Relaxed structures from a DFT study of Ru substituting for Ir at the Σ3 (112)[1-10] symmetric tilt grain boundary in CsCl-type IrAl

They can include metastable forms and reference structures, such as a clean host or a free molecule. Learned potentials proposed many of the starting structures, and made any amorphous part.

A slab (Al80Ir79Ru), relaxed in r2SCAN with the first 24 atoms held:
160
Lattice="8.4672 5.1851 0 -8.4672 5.1851 0 0 0 36.31" pbc="T T F"
Al -0.002 0.932 17.431
Ir -4.236 3.514 17.407
Ir -0.002 3.514 17.407
Ir 4.231 3.514 17.407
Al -4.236 6.117 17.431
Al -0.002 6.117 17.431
Al 4.231 6.117 17.431
Ir -0.002 8.699 17.407
Ir -2.119 1.817 18.763
Ir 2.114 1.817 18.763
Al -6.353 4.407 18.77
Al -2.119 4.407 18.77
Al 2.114 4.407 18.77
Al 6.348 4.407 18.77
Ir -2.119 7.002 18.763
Ir 2.114 7.002 18.763
Al -0.002 0.924 20.101
Ir -4.236 3.503 20.126
Ir -0.002 3.503 20.126
Ir 4.231 3.503 20.126
Al -4.236 6.109 20.101
Al -0.002 6.109 20.101
Al 4.231 6.109 20.101
Ir -0.002 8.688 20.126
Al -6.35 5.966 6.5
Al -2.117 5.966 6.5
Al 2.117 5.966 6.5
Al 6.35 5.966 6.5
Ir -2.118 3.37 6.652
Ir 2.115 3.37 6.652
Ir -2.118 8.555 6.652
Ir 2.115 8.555 6.652
Al -4.237 4.299 7.505
Al -0.003 4.299 7.505
Al 4.23 4.299 7.505
Al -0.003 9.484 7.505
Ir -0.001 1.658 7.676
Ir -4.234 6.843 7.676
Ir -0.001 6.843 7.676
Ir 4.233 6.843 7.676
Al -2.12 2.575 8.923
Al 2.113 2.575 8.923
Al -2.12 7.76 8.923
Al 2.113 7.76 8.923
Ir -6.355 5.172 8.963
Ir -2.121 5.172 8.963
Ir 2.112 5.172 8.963
Ir 6.346 5.172 8.963
Al -0.004 0.877 10.071
Al -4.238 6.062 10.071
Al -0.004 6.062 10.071
Al 4.229 6.062 10.071
Ir -4.238 3.475 10.155
Ir -0.005 3.475 10.155
Ir 4.229 3.475 10.155
Ir -0.005 8.66 10.155
Al -6.354 4.333 11.349
Al -2.12 4.333 11.349
Al 2.113 4.333 11.349
Al 6.347 4.333 11.349
Ir -2.122 1.738 11.372
Ir 2.112 1.738 11.372
Ir -2.121 6.923 11.372
Ir 2.112 6.923 11.372
Ir -0.005 0.031 12.587
Al -4.237 2.62 12.553
Al -0.004 2.62 12.553
Al 4.23 2.62 12.553
Ir -4.238 5.216 12.587
Ir -0.005 5.216 12.587
Ir 4.229 5.216 12.587
Al -0.004 7.805 12.553
Ir -2.121 3.488 13.798
Ir 2.113 3.487 13.798
Al -6.354 6.077 13.802
Al -2.121 6.077 13.802
Al 2.113 6.077 13.802
Al 6.347 6.077 13.802
Ir -2.121 8.672 13.798
Ir 2.113 8.672 13.797
Ir -0.004 1.771 14.999
Al -4.237 4.363 15.018
Al -0.004 4.363 15.018
Al 4.23 4.363 15.017
Ir -4.237 6.956 14.999
Ir -0.004 6.956 14.999
Ir 4.23 6.956 14.999
Al -0.004 9.548 15.018
Ir -6.353 5.231 16.248
Ir -2.12 5.231 16.248
Ir 2.114 5.231 16.248
Ir 6.347 5.231 16.248
Al -2.12 2.633 16.272
Al 2.114 2.633 16.272
Al -2.119 7.818 16.272
Al 2.114 7.818 16.271
Al -2.119 2.626 21.268
Al 2.114 2.626 21.269
Ir -6.353 5.227 21.279
Ir -2.12 5.227 21.278
Ir 2.114 5.228 21.278
Ir 6.348 5.228 21.278
Al -2.119 7.812 21.269
Al 2.114 7.811 21.269
Ir -0.003 1.754 22.534
Al -0.003 4.35 22.512
Al -4.237 4.351 22.516
Al 4.23 4.351 22.512
Ir -4.237 6.94 22.534
Ir -0.004 6.939 22.533
Ir 4.23 6.94 22.533
Al -0.004 9.535 22.512
Ir -2.121 3.486 23.723
Ir 2.113 3.487 23.723
Al -6.353 6.069 23.746
Al -2.121 6.069 23.746
Al 2.113 6.069 23.747
Al 6.347 6.069 23.747
Ir -2.122 8.672 23.722
Ir 2.112 8.671 23.724
Ir -0.004 0.002 24.943
Ir -4.238 5.192 24.95
Ir -0.005 5.187 24.943
Ir 4.229 5.187 24.944
Al -4.238 2.601 24.964
Al -0.004 2.6 24.966
Al 4.23 2.6 24.969
Al -0.003 7.785 24.966
Ir -2.12 1.739 26.157
Ir 2.11 1.74 26.151
Al -6.351 4.328 26.237
Al -2.123 4.328 26.237
Al 2.113 4.327 26.238
Al 6.346 4.328 26.238
Ir -2.118 6.926 26.151
Ir 2.112 6.924 26.157
Ir -4.238 3.434 27.343
Ir -0.006 3.44 27.35
Ir -0.002 8.626 27.35
Al 0 0.84 27.388
Ir 4.23 3.429 27.357
Al -4.236 6.037 27.432
Al -0.006 6.026 27.389
Al 4.229 6.022 27.385
Ir -6.335 5.119 28.628
Ir -2.134 5.119 28.628
Ir 2.113 5.111 28.637
Ir 6.351 5.111 28.636
Al -2.114 2.565 28.801
Al 2.13 2.56 28.772
Al -2.137 7.744 28.77
Al 2.108 7.75 28.802
Ir 0.015 1.642 29.656
Ru -4.236 6.819 29.741
Ir -0.019 6.829 29.656
Ir 4.233 6.819 29.651
Al -4.233 4.217 29.805
Al -0.009 4.24 29.808
Al 4.231 4.239 29.817
Al 0.009 9.425 29.808
